Relaxed structures from a DFT study of Al(CH3)3 adsorbed on Al-terminated θ-CuAl2(001) precovered with 2.2 hfac per nm²

They can include metastable forms and reference structures, such as a clean host or a free molecule. Learned potentials proposed many of the starting structures, and made any amorphous part.

A slab (Al80C20Cu30F24H4O8), relaxed in rev-vdW-DF2 with the first 60 atoms held:
166
Lattice="13.5152 0 0 0 13.5152 0 0 0 25" pbc="T T F"
Al 2.275 0.068 6
Al 5.474 0.428 6
Al 13.447 2.275 6
Al 3.131 2.635 6
Al 7.681 2.771 6
Al 10.88 3.131 6
Al 5.338 4.978 6
Al 8.537 5.338 6
Al 13.087 5.474 6
Al 2.771 5.834 6
Al 10.744 7.681 6
Al 0.428 8.041 6
Al 4.978 8.177 6
Al 8.177 8.537 6
Al 2.635 10.384 6
Al 5.834 10.744 6
Al 10.384 10.88 6
Al 0.068 11.24 6
Al 8.041 13.087 6
Al 11.24 13.447 6
Cu 0 0 7.218
Cu 9.461 1.352 7.218
Cu 5.406 2.703 7.218
Cu 1.352 4.055 7.218
Cu 10.812 5.406 7.218
Cu 6.758 6.758 7.218
Cu 2.703 8.109 7.218
Cu 12.164 9.461 7.218
Cu 8.109 10.812 7.218
Cu 4.055 12.164 7.218
Al 3.987 0.924 8.435
Al 7.186 1.284 8.435
Al 11.736 1.419 8.435
Al 1.419 1.779 8.435
Al 9.393 3.627 8.435
Al 12.591 3.987 8.435
Al 3.627 4.122 8.435
Al 6.826 4.482 8.435
Al 1.284 6.33 8.435
Al 4.482 6.69 8.435
Al 9.033 6.826 8.435
Al 12.232 7.186 8.435
Al 6.69 9.033 8.435
Al 9.889 9.393 8.435
Al 0.924 9.529 8.435
Al 4.122 9.889 8.435
Al 12.096 11.736 8.435
Al 1.779 12.096 8.435
Al 6.33 12.232 8.435
Al 9.529 12.591 8.435
Cu 0 0 9.653
Cu 9.461 1.352 9.653
Cu 5.406 2.703 9.653
Cu 1.352 4.055 9.653
Cu 10.812 5.406 9.653
Cu 6.758 6.758 9.653
Cu 2.703 8.109 9.653
Cu 12.164 9.461 9.653
Cu 8.109 10.812 9.653
Cu 4.055 12.164 9.653
Al 10.943 3.127 10.736
Al 2.838 5.822 10.718
Al 5.525 0.438 10.778
Al 3.126 2.622 10.823
Al 8.53 5.274 10.838
Al 8.241 8.531 10.757
Al 2.63 10.396 10.844
Al 5.799 10.728 10.844
Al 10.419 10.919 10.787
Al 0.096 11.245 10.768
Al 8.066 13.114 10.816
Al 2.286 0.085 10.864
Al 13.475 2.289 10.852
Al 7.698 2.741 10.945
Al 5.402 4.978 10.858
Al 13.092 5.465 10.899
Al 10.821 7.679 10.868
Al 0.436 8.014 10.873
Al 4.96 8.171 10.914
Al 11.274 13.464 10.851
Cu 0.042 0.035 12.07
Cu 9.531 1.359 12.13
Cu 1.369 4.042 12.141
Cu 10.837 5.467 12.139
Cu 2.705 8.122 12.105
Cu 8.077 10.854 12.12
Cu 4.08 12.221 12.133
Cu 5.473 2.747 12.172
Cu 6.747 6.775 12.159
Cu 12.224 9.445 12.162
Al 3.985 1.049 13.041
Al 3.691 4.38 12.959
Al 9.052 6.996 12.996
Al 6.646 9.109 13.044
Al 6.428 12.488 13.009
Al 11.827 1.563 13.136
Al 9.615 3.618 13.116
Al 1.423 6.33 13.1
Al 9.873 9.506 13.075
Al 0.977 9.76 13.142
Al 9.7 12.548 13.071
Al 12.256 11.735 13.155
Al 12.606 4.15 13.348
Al 3.768 10.089 13.302
Al 1.814 12.317 13.308
Al 7.346 1.385 13.43
Al 1.056 1.932 13.396
Al 6.669 4.654 13.422
Al 4.519 6.863 13.461
Al 11.978 7.384 13.464
O 2.553 1.271 14.289
O 8.179 3.887 14.297
O 13.489 6.593 14.281
O 5.195 9.434 14.266
O 2.431 9.869 14.64
O 13.28 1.577 14.748
O 5.702 4.816 14.949
C 13.112 5.348 15.018
O 11.024 7.503 14.995
C 2.316 13.498 15.005
C 7.792 2.662 15.053
C 4.907 8.213 15.082
F 4.691 0.219 15.207
F 7.286 8.276 15.249
F 10.163 2.48 15.322
F 1.974 5.311 15.252
C 2.619 9.07 15.736
C 0.018 0.694 15.758
C 6.619 2.844 15.935
C 5.731 3.85 15.883
C 0.781 5.028 15.916
C 11.942 5.497 15.914
C 11.056 6.507 15.895
C 3.708 8.316 15.945
C 3.555 13.259 15.862
C 1.147 13.496 15.895
C 8.947 2.326 15.978
C 6.116 8.154 16.005
F 11.308 -0.001 16.117
F 0.284 8.93 16.11
F 3.773 11.954 16.116
F 3.473 3.268 16.25
F 8.752 6.099 16.217
F 0.805 3.733 16.277
F 8.86 1.051 16.406
C 12.404 0.538 16.739
H 6.507 2.093 16.719
H 11.838 4.719 16.674
F 6.196 7.031 16.715
C 1.486 9.178 16.72
H 1.205 12.811 16.742
C 4.562 3.859 16.837
H 3.733 7.702 16.848
C 9.89 6.535 16.852
F 6.163 9.197 16.871
F 3.548 0.384 17.049
F 0.842 5.761 17.048
F 9.048 3.114 17.069
F 4.183 5.113 17.179
F 1.391 10.444 17.22
F 12.016 1.73 17.257
F 9.632 7.786 17.294
F 1.61 8.339 17.757
F 12.714 13.239 17.765
F 10.069 5.74 17.925
F 4.807 3.175 17.974

A slab (Al80C20Cu30F24H4O8), relaxed in rev-vdW-DF2 with the first 60 atoms held:
166
Lattice="13.5152 0 0 0 13.5152 0 0 0 25" pbc="T T F"
Al 2.275 0.068 6
Al 5.474 0.428 6
Al 13.447 2.275 6
Al 3.131 2.635 6
Al 7.681 2.771 6
Al 10.88 3.131 6
Al 5.338 4.978 6
Al 8.537 5.338 6
Al 13.087 5.474 6
Al 2.771 5.834 6
Al 10.744 7.681 6
Al 0.428 8.041 6
Al 4.978 8.177 6
Al 8.177 8.537 6
Al 2.635 10.384 6
Al 5.834 10.744 6
Al 10.384 10.88 6
Al 0.068 11.24 6
Al 8.041 13.087 6
Al 11.24 13.447 6
Cu 0 0 7.218
Cu 9.461 1.352 7.218
Cu 5.406 2.703 7.218
Cu 1.352 4.055 7.218
Cu 10.812 5.406 7.218
Cu 6.758 6.758 7.218
Cu 2.703 8.109 7.218
Cu 12.164 9.461 7.218
Cu 8.109 10.812 7.218
Cu 4.055 12.164 7.218
Al 3.987 0.924 8.435
Al 7.186 1.284 8.435
Al 11.736 1.419 8.435
Al 1.419 1.779 8.435
Al 9.393 3.627 8.435
Al 12.591 3.987 8.435
Al 3.627 4.122 8.435
Al 6.826 4.482 8.435
Al 1.284 6.33 8.435
Al 4.482 6.69 8.435
Al 9.033 6.826 8.435
Al 12.232 7.186 8.435
Al 6.69 9.033 8.435
Al 9.889 9.393 8.435
Al 0.924 9.529 8.435
Al 4.122 9.889 8.435
Al 12.096 11.736 8.435
Al 1.779 12.096 8.435
Al 6.33 12.232 8.435
Al 9.529 12.591 8.435
Cu 0 0 9.653
Cu 9.461 1.352 9.653
Cu 5.406 2.703 9.653
Cu 1.352 4.055 9.653
Cu 10.812 5.406 9.653
Cu 6.758 6.758 9.653
Cu 2.703 8.109 9.653
Cu 12.164 9.461 9.653
Cu 8.109 10.812 9.653
Cu 4.055 12.164 9.653
Al 2.307 0.185 10.77
Al 13.31 2.335 10.786
Al 7.658 2.773 10.841
Al 13.077 5.469 10.834
Al 0.451 8.016 10.803
Al 5.8 10.615 10.768
Al 0.061 11.251 10.775
Al 8.077 13.064 10.816
Al 11.205 13.433 10.843
Al 5.484 0.443 10.861
Al 3.164 2.735 10.931
Al 5.371 4.996 10.868
Al 8.553 5.354 10.871
Al 2.783 5.808 10.869
Al 10.787 7.677 10.905
Al 8.195 8.546 10.865
Al 2.631 10.356 10.878
Al 4.981 8.065 10.966
Al 10.414 10.821 11.036
Al 10.707 3.134 11.052
Cu 10.843 5.378 12.009
Cu 8.117 10.829 12.008
Cu 13.434 0.073 12.135
Cu 9.325 1.319 12.148
Cu 5.395 2.732 12.112
Cu 1.299 4.058 12.139
Cu 2.758 8.04 12.117
Cu 6.855 6.811 12.194
Cu 12.265 9.377 12.182
Cu 4.039 12.136 12.205
Al 1.478 1.765 12.988
Al 1.744 12.146 12.988
Al 6.346 12.195 12.959
Al 6.929 4.406 13.115
Al 1.095 6.427 13.077
Al 9.182 6.88 13.208
Al 7.097 1.256 13.302
Al 12.64 4.124 13.346
Al 1.111 9.498 13.287
Al 4.041 9.878 13.327
Al 4.292 0.825 13.364
Al 11.454 0.996 13.377
Al 3.574 4.172 13.373
Al 4.595 6.599 13.387
Al 12.732 11.474 13.394
Al 12.014 7.101 13.502
Al 7.105 9.136 13.507
Al 10.086 9.459 13.613
Al 8.965 12.634 13.65
Al 9.444 4.088 13.867
O 11.898 2.558 14.207
O 2.853 1.564 14.305
O 10.672 13.098 14.309
O 5.426 9.148 14.404
O 8.423 9.783 14.621
O 5.587 1.057 14.725
O 9.627 5.81 14.691
O 2.684 9.767 14.652
C 11.414 11.973 14.89
C 3.16 2.851 14.992
C 11.012 3.462 15.036
C 5.002 7.863 15.046
C 11.807 4.766 15.122
C 11.012 6.066 15.095
C 10.465 10.81 15.121
C 8.96 11.088 15.085
F 0.798 2.795 15.331
F 7.329 7.436 15.464
C 5.437 2.019 15.688
C 2.758 8.839 15.655
C 4.378 2.829 15.818
C 3.763 7.975 15.836
F 0.415 8.97 15.759
F 12.834 0.086 15.884
F 7.769 1.94 15.862
C 1.988 3.139 15.919
H 12.551 4.773 15.934
C 6.083 7.423 16.025
H 10.775 10.227 16.005
C 12.128 12.451 16.144
F 10.343 1.508 16.214
F 1.923 4.459 16.234
F 6.879 11.411 16.185
F 10.255 7.954 16.334
C 10.79 2.782 16.369
F 5.846 6.151 16.439
C 10.943 6.775 16.433
C 8.242 11.394 16.377
F 13.033 11.514 16.533
C 6.617 2.09 16.614
H 4.412 3.569 16.621
C 1.557 8.86 16.553
H 3.662 7.263 16.658
F 8.592 12.621 16.834
F 12.193 7.074 16.875
F 2.024 2.455 17.085
F 11.913 2.705 17.134
F 9.861 3.453 17.087
F 6.168 8.199 17.128
F 11.34 12.699 17.206
F 6.707 3.263 17.263
F 1.428 7.746 17.288
F 10.334 6.068 17.41
F 1.543 9.919 17.382
F 8.476 10.505 17.372
F 6.626 1.1 17.526

A slab (Al80C20Cu30F24H4O8), relaxed in rev-vdW-DF2 with the first 60 atoms held:
166
Lattice="13.5152 0 0 0 13.5152 0 0 0 25" pbc="T T F"
Al 2.275 0.068 6
Al 5.474 0.428 6
Al 13.447 2.275 6
Al 3.131 2.635 6
Al 7.681 2.771 6
Al 10.88 3.131 6
Al 5.338 4.978 6
Al 8.537 5.338 6
Al 13.087 5.474 6
Al 2.771 5.834 6
Al 10.744 7.681 6
Al 0.428 8.041 6
Al 4.978 8.177 6
Al 8.177 8.537 6
Al 2.635 10.384 6
Al 5.834 10.744 6
Al 10.384 10.88 6
Al 0.068 11.24 6
Al 8.041 13.087 6
Al 11.24 13.447 6
Cu 0 0 7.218
Cu 9.461 1.352 7.218
Cu 5.406 2.703 7.218
Cu 1.352 4.055 7.218
Cu 10.812 5.406 7.218
Cu 6.758 6.758 7.218
Cu 2.703 8.109 7.218
Cu 12.164 9.461 7.218
Cu 8.109 10.812 7.218
Cu 4.055 12.164 7.218
Al 3.987 0.924 8.435
Al 7.186 1.284 8.435
Al 11.736 1.419 8.435
Al 1.419 1.779 8.435
Al 9.393 3.627 8.435
Al 12.591 3.987 8.435
Al 3.627 4.122 8.435
Al 6.826 4.482 8.435
Al 1.284 6.33 8.435
Al 4.482 6.69 8.435
Al 9.033 6.826 8.435
Al 12.232 7.186 8.435
Al 6.69 9.033 8.435
Al 9.889 9.393 8.435
Al 0.924 9.529 8.435
Al 4.122 9.889 8.435
Al 12.096 11.736 8.435
Al 1.779 12.096 8.435
Al 6.33 12.232 8.435
Al 9.529 12.591 8.435
Cu 0 0 9.653
Cu 9.461 1.352 9.653
Cu 5.406 2.703 9.653
Cu 1.352 4.055 9.653
Cu 10.812 5.406 9.653
Cu 6.758 6.758 9.653
Cu 2.703 8.109 9.653
Cu 12.164 9.461 9.653
Cu 8.109 10.812 9.653
Cu 4.055 12.164 9.653
Al 2.834 5.83 10.736
Al 8.244 8.525 10.718
Al 2.309 0.106 10.787
Al 5.502 0.433 10.768
Al 13.472 2.301 10.816
Al 10.931 3.14 10.777
Al 8.533 5.326 10.823
Al 0.421 7.978 10.838
Al 0.13 11.234 10.758
Al 8.036 13.099 10.843
Al 11.205 13.43 10.845
Al 3.164 2.652 10.851
Al 7.692 2.789 10.864
Al 5.366 4.992 10.852
Al 13.104 5.444 10.944
Al 10.807 7.681 10.858
Al 4.983 8.169 10.899
Al 2.71 10.383 10.867
Al 5.842 10.717 10.873
Al 10.366 10.875 10.914
Cu 13.482 0.042 12.121
Cu 9.486 1.408 12.133
Cu 5.447 2.738 12.07
Cu 1.422 4.061 12.13
Cu 6.775 6.745 12.141
Cu 2.728 8.17 12.138
Cu 8.111 10.826 12.104
Cu 10.879 5.449 12.172
Cu 12.152 9.478 12.159
Cu 4.114 12.148 12.162
Al 11.834 1.676 13.011
Al 9.392 3.75 13.041
Al 9.097 7.082 12.959
Al 0.943 9.697 12.998
Al 12.053 11.811 13.048
Al 1.59 1.735 13.07
Al 3.718 4.268 13.135
Al 1.505 6.322 13.115
Al 6.827 9.034 13.097
Al 1.763 12.208 13.074
Al 6.383 12.463 13.141
Al 4.146 0.922 13.154
Al 7.22 1.505 13.307
Al 4.496 6.854 13.348
Al 9.174 12.792 13.302
Al 12.751 4.088 13.428
Al 6.462 4.634 13.396
Al 12.075 7.357 13.424
Al 9.923 9.566 13.459
Al 3.87 10.085 13.461
O 7.959 3.973 14.29
O 0.069 6.588 14.298
O 5.38 9.296 14.28
O 10.6 12.137 14.267
O 7.835 12.571 14.639
O 5.17 4.28 14.748
C 7.721 2.684 15.005
O 11.105 7.515 14.95
C 5.001 8.05 15.018
O 2.912 10.202 14.989
C 13.197 5.362 15.052
C 10.31 10.915 15.082
F 10.096 2.915 15.208
F 12.689 10.977 15.247
F 2.053 5.179 15.321
F 7.379 8.009 15.254
C 8.023 11.773 15.735
C 5.423 3.394 15.757
C 8.958 2.445 15.863
C 6.551 2.68 15.893
C 12.025 5.544 15.936
C 11.137 6.549 15.885
C 6.186 7.731 15.917
C 3.833 8.201 15.915
C 2.945 9.21 15.893
C 9.111 11.018 15.945
C 0.838 5.024 15.977
C 11.519 10.855 16.004
F 9.172 1.14 16.121
F 3.198 2.695 16.113
F 5.687 11.632 16.112
F 0.642 8.8 16.22
F 8.878 5.968 16.258
F 6.208 6.437 16.281
F 0.749 3.749 16.404
H 6.608 1.994 16.738
C 4.293 3.235 16.736
H 11.915 4.793 16.72
H 3.73 7.425 16.677
F 11.6 9.731 16.712
C 6.89 11.881 16.72
C 9.97 6.559 16.841
H 9.137 10.405 16.848
C 1.78 9.24 16.852
F 11.566 11.897 16.871
F 8.951 3.088 17.049
F 6.247 8.466 17.047
F 0.939 5.811 17.069
F 9.593 7.814 17.183
F 6.794 13.147 17.219
F 3.902 4.425 17.256
F 1.521 10.493 17.288
F 4.604 2.42 17.762
F 7.014 11.043 17.758
F 1.963 8.45 17.928
F 10.217 5.876 17.978

A slab (Al81C23Cu30F24H13O8), relaxed in rev-vdW-DF2 with the first 60 atoms held:
179
Lattice="13.5152 0 0 0 13.5152 0 0 0 30" pbc="T T F"
Al 2.275 0.068 6
Al 5.474 0.428 6
Al 13.447 2.275 6
Al 3.131 2.635 6
Al 7.681 2.771 6
Al 10.88 3.131 6
Al 5.338 4.978 6
Al 8.537 5.338 6
Al 13.087 5.474 6
Al 2.771 5.834 6
Al 10.744 7.681 6
Al 0.428 8.041 6
Al 4.978 8.177 6
Al 8.177 8.537 6
Al 2.635 10.384 6
Al 5.834 10.744 6
Al 10.384 10.88 6
Al 0.068 11.24 6
Al 8.041 13.087 6
Al 11.24 13.447 6
Cu 0 0 7.218
Cu 9.461 1.352 7.218
Cu 5.406 2.703 7.218
Cu 1.352 4.055 7.218
Cu 10.812 5.406 7.218
Cu 6.758 6.758 7.218
Cu 2.703 8.109 7.218
Cu 12.164 9.461 7.218
Cu 8.109 10.812 7.218
Cu 4.055 12.164 7.218
Al 3.987 0.924 8.435
Al 7.186 1.284 8.435
Al 11.736 1.419 8.435
Al 1.419 1.779 8.435
Al 9.393 3.627 8.435
Al 12.591 3.987 8.435
Al 3.627 4.122 8.435
Al 6.826 4.482 8.435
Al 1.284 6.33 8.435
Al 4.482 6.69 8.435
Al 9.033 6.826 8.435
Al 12.232 7.186 8.435
Al 6.69 9.033 8.435
Al 9.889 9.393 8.435
Al 0.924 9.529 8.435
Al 4.122 9.889 8.435
Al 12.096 11.736 8.435
Al 1.779 12.096 8.435
Al 6.33 12.232 8.435
Al 9.529 12.591 8.435
Cu 0 0 9.653
Cu 9.461 1.352 9.653
Cu 5.406 2.703 9.653
Cu 1.352 4.055 9.653
Cu 10.812 5.406 9.653
Cu 6.758 6.758 9.653
Cu 2.703 8.109 9.653
Cu 12.164 9.461 9.653
Cu 8.109 10.812 9.653
Cu 4.055 12.164 9.653
Al 13.392 2.317 10.749
Al 5.319 5.025 10.718
Al 2.811 5.859 10.725
Al 8.266 8.526 10.713
Al 5.495 0.432 10.795
Al 3.114 2.598 10.8
Al 8.553 5.308 10.845
Al 0.432 8.004 10.847
Al 0.144 11.227 10.753
Al 11.192 13.433 10.839
Al 2.275 0.041 10.865
Al 7.69 2.771 10.883
Al 10.829 3.176 10.891
Al 13.081 5.468 10.925
Al 10.825 7.669 10.872
Al 4.996 8.192 10.903
Al 2.72 10.381 10.88
Al 5.835 10.747 10.883
Al 10.367 10.866 10.901
Al 8.044 13.105 10.866
Cu 13.484 0.015 12.116
Cu 5.388 2.768 12.055
Cu 1.398 4.112 12.071
Cu 6.812 6.791 12.096
Cu 8.112 10.863 12.112
Cu 9.457 1.422 12.176
Cu 10.869 5.426 12.193
Cu 2.775 8.172 12.163
Cu 12.162 9.461 12.165
Cu 4.058 12.152 12.222
Al 3.714 4.359 12.922
Al 11.861 1.653 13.007
Al 1.448 1.843 13.034
Al 6.758 4.562 13.036
Al 9.121 7.068 12.984
Al 0.967 9.755 12.986
Al 12.004 11.809 13.01
Al 3.986 0.997 13.09
Al 1.451 6.37 13.058
Al 6.832 9.061 13.075
Al 6.355 12.463 13.144
Al 7.087 1.507 13.308
Al 1.728 12.288 13.33
Al 12.811 4.087 13.428
Al 4.612 6.785 13.366
Al 9.905 9.563 13.421
Al 9.149 12.842 13.385
Al 9.676 3.697 13.461
Al 12.071 7.336 13.456
Al 3.873 10.067 13.533
O 7.971 3.917 14.309
O 0.102 6.593 14.329
O 5.426 9.27 14.311
O 10.591 12.106 14.289
O 7.848 12.612 14.726
C 7.539 2.666 15.003
O 10.507 3.184 14.981
O 11.075 7.403 14.965
C 5.085 7.999 15.015
C 13.271 5.343 15.071
O 2.973 10.129 15.104
C 10.286 10.863 15.069
H 0.887 0.097 15.248
F 5.466 3.845 15.325
F 2.15 5.156 15.298
F 7.468 7.947 15.251
F 12.663 10.832 15.258
H 2.626 13.03 15.448
C 9.902 2.335 15.827
C 8.023 11.75 15.771
H 1.221 11.898 15.82
C 1.577 12.931 15.773
C 8.587 2.052 15.851
C 6.375 3.006 15.927
C 0.946 4.948 15.939
C 11.189 6.467 15.927
C 6.276 7.645 15.894
C 3.929 8.101 15.931
C 9.088 10.95 15.933
C 12.134 5.518 15.995
C 3.035 9.102 15.966
C 11.485 10.734 15.993
F 11.885 1.045 16.073
F 6.282 6.332 16.19
F 5.681 11.695 16.16
F 5.706 1.876 16.265
F 0.884 3.628 16.256
F 8.95 5.82 16.296
F 0.719 8.878 16.422
H 8.225 1.323 16.576
H 3.851 7.301 16.67
F 11.519 9.585 16.67
C 10.87 1.671 16.771
H 12.065 4.782 16.795
H 9.096 10.283 16.798
C 6.902 11.829 16.773
C 10.028 6.425 16.89
F 11.562 11.742 16.899
C 1.936 9.104 16.998
H 3.107 2.171 17.068
F 6.73 3.62 17.077
F 1.05 5.628 17.102
F 6.336 8.319 17.062
F 9.614 7.66 17.266
F 6.875 13.045 17.387
Al 1.578 0.174 17.644
F 10.298 0.744 17.559
F 11.494 2.571 17.58
F 1.845 10.317 17.621
F 6.986 10.896 17.733
C 2.891 1.583 17.972
F 10.299 5.722 18.009
F 2.105 8.175 17.956
H 3.85 1.148 18.302
H 2.563 2.276 18.762
H 13.468 12.015 18.767
H 12.918 0.172 18.972
C 0.296 13.04 18.961
H 0.725 13.078 19.974

A slab (Al81C23Cu30F24H13O8), relaxed in rev-vdW-DF2 with the first 60 atoms held:
179
Lattice="13.5152 0 0 0 13.5152 0 0 0 30" pbc="T T F"
Al 2.275 0.068 6
Al 5.474 0.428 6
Al 13.447 2.275 6
Al 3.131 2.635 6
Al 7.681 2.771 6
Al 10.88 3.131 6
Al 5.338 4.978 6
Al 8.537 5.338 6
Al 13.087 5.474 6
Al 2.771 5.834 6
Al 10.744 7.681 6
Al 0.428 8.041 6
Al 4.978 8.177 6
Al 8.177 8.537 6
Al 2.635 10.384 6
Al 5.834 10.744 6
Al 10.384 10.88 6
Al 0.068 11.24 6
Al 8.041 13.087 6
Al 11.24 13.447 6
Cu 0 0 7.218
Cu 9.461 1.352 7.218
Cu 5.406 2.703 7.218
Cu 1.352 4.055 7.218
Cu 10.812 5.406 7.218
Cu 6.758 6.758 7.218
Cu 2.703 8.109 7.218
Cu 12.164 9.461 7.218
Cu 8.109 10.812 7.218
Cu 4.055 12.164 7.218
Al 3.987 0.924 8.435
Al 7.186 1.284 8.435
Al 11.736 1.419 8.435
Al 1.419 1.779 8.435
Al 9.393 3.627 8.435
Al 12.591 3.987 8.435
Al 3.627 4.122 8.435
Al 6.826 4.482 8.435
Al 1.284 6.33 8.435
Al 4.482 6.69 8.435
Al 9.033 6.826 8.435
Al 12.232 7.186 8.435
Al 6.69 9.033 8.435
Al 9.889 9.393 8.435
Al 0.924 9.529 8.435
Al 4.122 9.889 8.435
Al 12.096 11.736 8.435
Al 1.779 12.096 8.435
Al 6.33 12.232 8.435
Al 9.529 12.591 8.435
Cu 0 0 9.653
Cu 9.461 1.352 9.653
Cu 5.406 2.703 9.653
Cu 1.352 4.055 9.653
Cu 10.812 5.406 9.653
Cu 6.758 6.758 9.653
Cu 2.703 8.109 9.653
Cu 12.164 9.461 9.653
Cu 8.109 10.812 9.653
Cu 4.055 12.164 9.653
Al 13.432 2.299 10.735
Al 10.923 3.141 10.729
Al 2.84 5.832 10.722
Al 8.247 8.521 10.74
Al 3.136 2.579 10.836
Al 5.399 4.98 10.85
Al 8.532 5.279 10.813
Al 0.431 7.992 10.834
Al 5.796 10.74 10.835
Al 10.407 10.922 10.82
Al 0.084 11.252 10.802
Al 8.026 13.127 10.793
Al 11.238 13.442 10.833
Al 2.271 0.034 10.914
Al 5.437 0.463 10.89
Al 7.678 2.747 10.92
Al 13.102 5.457 10.915
Al 10.82 7.665 10.859
Al 4.966 8.174 10.903
Al 2.675 10.403 10.861
Cu 9.506 1.389 12.085
Cu 1.397 4.075 12.105
Cu 10.882 5.439 12.149
Cu 6.758 6.779 12.127
Cu 2.736 8.161 12.148
Cu 12.171 9.444 12.142
Cu 8.094 10.859 12.093
Cu 13.472 13.5 12.132
Cu 5.46 2.743 12.168
Cu 4.064 12.215 12.202
Al 11.827 1.651 12.961
Al 1.365 1.829 13.029
Al 3.71 4.373 12.952
Al 9.057 6.94 12.982
Al 6.657 9.121 13.011
Al 9.815 9.435 13.042
Al 0.971 9.746 12.953
Al 6.47 12.457 13.016
Al 9.564 3.643 13.058
Al 1.45 6.354 13.108
Al 9.676 12.619 13.078
Al 7.371 1.401 13.431
Al 12.723 4.084 13.396
Al 6.671 4.666 13.389
Al 12.283 11.611 13.417
Al 1.738 12.298 13.386
Al 4.312 1.011 13.45
Al 4.561 6.862 13.465
Al 11.96 7.362 13.465
Al 3.736 10.141 13.511
O 2.618 1.228 14.283
O 8.186 3.927 14.28
O 13.503 6.612 14.268
O 5.28 9.408 14.279
O 5.69 4.864 14.9
C 2.21 0.009 15.047
O 5.162 0.599 14.989
C 7.785 2.715 15.04
C 13.174 5.362 15.01
O 11.045 7.469 15.03
O 2.681 10.038 15.004
C 5.035 8.16 15.075
F 2.035 5.379 15.21
F 7.421 8.148 15.158
F 10.149 2.371 15.303
H 12.258 9.75 15.294
H 0.072 10.941 15.345
F 0.132 1.163 15.402
C 12.499 10.811 15.433
H 9.729 9.532 15.67
H 8.391 10.71 15.654
Al 10.697 11.969 15.65
C 8.926 2.298 15.943
C 6.645 2.94 15.947
C 5.75 3.933 15.876
C 0.854 5.066 15.896
C 12.011 5.471 15.915
C 11.105 6.462 15.918
C 3.284 12.943 15.886
C 4.586 13.265 15.858
C 1.145 0.469 16.03
C 6.274 8.065 15.953
C 3.893 8.238 16.008
C 2.878 9.113 15.965
C 9.407 10.526 16.023
F 6.611 12.08 16.137
F 3.51 3.319 16.22
F 0.895 3.769 16.232
F 8.717 1.017 16.322
F 8.819 5.999 16.269
F 0.623 8.607 16.521
H 12.372 11.018 16.514
H 2.943 12.212 16.619
F 0.587 12.923 16.649
H 11.931 4.684 16.667
F 6.341 6.938 16.659
H 11.472 0.753 16.763
H 6.54 2.214 16.751
C 4.581 3.926 16.824
H 3.921 7.515 16.823
F 6.38 9.1 16.817
C 5.565 12.646 16.821
C 9.957 6.431 16.898
F 1.609 1.291 16.993
F 0.924 5.783 17.033
C 1.803 9.083 17.024
F 9.082 3.032 17.065
H 9.335 10.436 17.124
C 11.112 13.278 17.068
F 4.173 5.171 17.17
F 9.687 7.656 17.402
F 1.542 10.335 17.495
F 6.117 0.059 17.648
F 5.019 11.687 17.591
H 11.892 12.832 17.706
H 10.222 13.418 17.696
F 10.176 5.597 17.934
F 4.826 3.242 17.959
F 2.125 8.31 18.077
